K2SCl4I2 (I4/m)

K2SCl4I2 was modelled from K2SCl4Br2 (I4/m; itself a constructed crystal) by replacing Br by I.

r2SCAN: meta-GGA DFT (our DFT code), gave the structure
HSE06: hybrid DFT (our DFT code), at the r2SCAN geometry
PBEsol: plane-wave DFT (our DFT code), relaxed for itself

Computing times, on virtual CPUs of a shared Intel Xeon server
Method | k-points | One run
r2SCAN (our DFT code) | 5×5×5 | 2.5 min on 1 CPU
PBEsol (our DFT code) | 5×5×5 | 59 s on 1 CPU
r2SCAN-L (VASP) | 5×5×5 | not given
HSE06 (our DFT code) | 3×3×3 | 2.3 min on 1 CPU
One run is the wall time to compute the 9-atom cell from scratch, at fixed geometry with those k-points, plus any analysis of its bands, orbitals and charges, which differs between methods.

Spin-orbit coupling is left out of the properties listed below, though the crystal holds I. The formation energy's elemental references include the I2 molecule and the S8 molecule.

Property | Method and value
Band gap (eV) | r2SCAN gives 1.58, HSE06 gives 1.95, PBEsol gives 1.33
Formation energy (eV/atom) | r2SCAN gives −1.029, PBEsol gives −0.973
Volume per atom (Å³) | r2SCAN gives 31.17, PBEsol gives 29.72
Mean static permittivity | r2SCAN gives 9.4, PBEsol gives 10.5
Bulk modulus (GPa) | PBEsol gives 12
Harmonic-mean electron mass (m_e) | r2SCAN gives 0.539, PBEsol gives 0.394

In r2SCAN the gap is indirect; the valence edge is mainly I p and Cl p; the conduction edge is mainly I p and S p. r2SCAN+D4 in our DFT code has no result, as its dispersion term jumps near this geometry.

At 0 K, r2SCAN finds no imaginary vibration at the zone centre, though the machine-learned potential PET-OMAD-S finds it unstable against strain.

data_K2SCl4I2
_symmetry_space_group_name_H-M 'I4/m'
_symmetry_Int_Tables_number 87
_cell_length_a 7.354
_cell_length_b 7.354
_cell_length_c 10.377
_cell_angle_alpha 90
_cell_angle_beta 90
_cell_angle_gamma 90
loop_
_atom_site_label
_atom_site_fract_x
_atom_site_fract_y
_atom_site_fract_z
S1 0 0 0
Cl1 0.1617 0.2738 0
K1 0 0.5 0.25
I1 0 0 0.2633